Relaxed point defects in ScIr2O6 (P-31m)

Each is one defect in a periodic cell, named by the atoms that it adds and removes. Nearby atoms may have rearranged, and its site needn't be the most stable one. Unless it was free, the lattice is the bulk crystal's, which may come from another functional.

One O vacancy (Ir16O47Sc8, net moment 0.4 μB), relaxed in r2SCAN:
71
Lattice="5.0801 8.799 0 5.0801 -8.799 0 5.0801 0 -9.1234" pbc="T T T"
Sc 7.653 -4.362 -9.091
Sc 7.653 4.362 -9.091
O 11.841 -2.9 -7.963
O 11.841 2.9 -7.963
O 9.256 -7.311 -7.943
O 9.422 -4.402 -7.912
O 6.779 -2.721 -7.909
O 9.306 -1.465 -7.853
O 11.868 0 -7.9
O 9.306 1.465 -7.853
O 6.779 2.721 -7.909
O 9.422 4.402 -7.912
O 9.256 7.311 -7.943
Ir 10.168 -5.917 -6.857
Ir 10.168 5.917 -6.857
Ir 10.207 -2.922 -6.838
Ir 12.662 -1.474 -6.842
Ir 7.642 -1.311 -6.83
Ir 7.642 1.311 -6.83
Ir 12.662 1.474 -6.842
Ir 10.207 2.922 -6.838
O 8.498 -5.923 -5.791
O 5.91 -4.363 -5.834
O 8.556 -2.895 -5.798
O 5.939 -1.421 -5.848
O 3.301 0 -5.771
O 5.939 1.421 -5.848
O 8.556 2.895 -5.798
O 5.91 4.363 -5.834
O 8.498 5.923 -5.791
O 11.038 -1.511 -5.696
O 11.038 1.511 -5.696
O 8.415 0 -5.624
Sc 7.655 -4.385 -4.593
Sc 7.655 4.385 -4.593
Sc 5.006 0 -4.54
Sc 10.202 0 -4.495
O 9.387 -4.399 -3.38
O 6.723 -2.904 -3.423
O 6.723 2.904 -3.423
O 9.387 4.399 -3.38
O 6.757 -5.9 -3.349
O 4.199 -1.527 -3.337
O 9.265 -1.525 -3.319
O 6.788 0 -3.335
O 11.922 0 -3.307
O 4.199 1.527 -3.337
O 9.265 1.525 -3.319
O 6.757 5.9 -3.349
Ir 5.089 -5.853 -2.271
Ir 5.1 -2.948 -2.28
Ir 2.531 -1.486 -2.258
Ir 7.567 -1.501 -2.304
Ir 2.531 1.486 -2.258
Ir 7.567 1.501 -2.304
Ir 5.1 2.948 -2.28
Ir 5.089 5.853 -2.271
O 5.938 -7.289 -1.18
O 5.903 -4.399 -1.195
O 3.441 -2.895 -1.193
O 8.482 -2.916 -1.238
O 5.928 -1.523 -1.185
O 3.287 0 -1.171
O 8.321 0 -1.229
O 5.928 1.523 -1.185
O 3.441 2.895 -1.193
O 8.482 2.916 -1.238
O 5.903 4.399 -1.195
O 5.938 7.289 -1.18
Sc 9.961 0 -0.112
Sc 5.066 0 -0.015
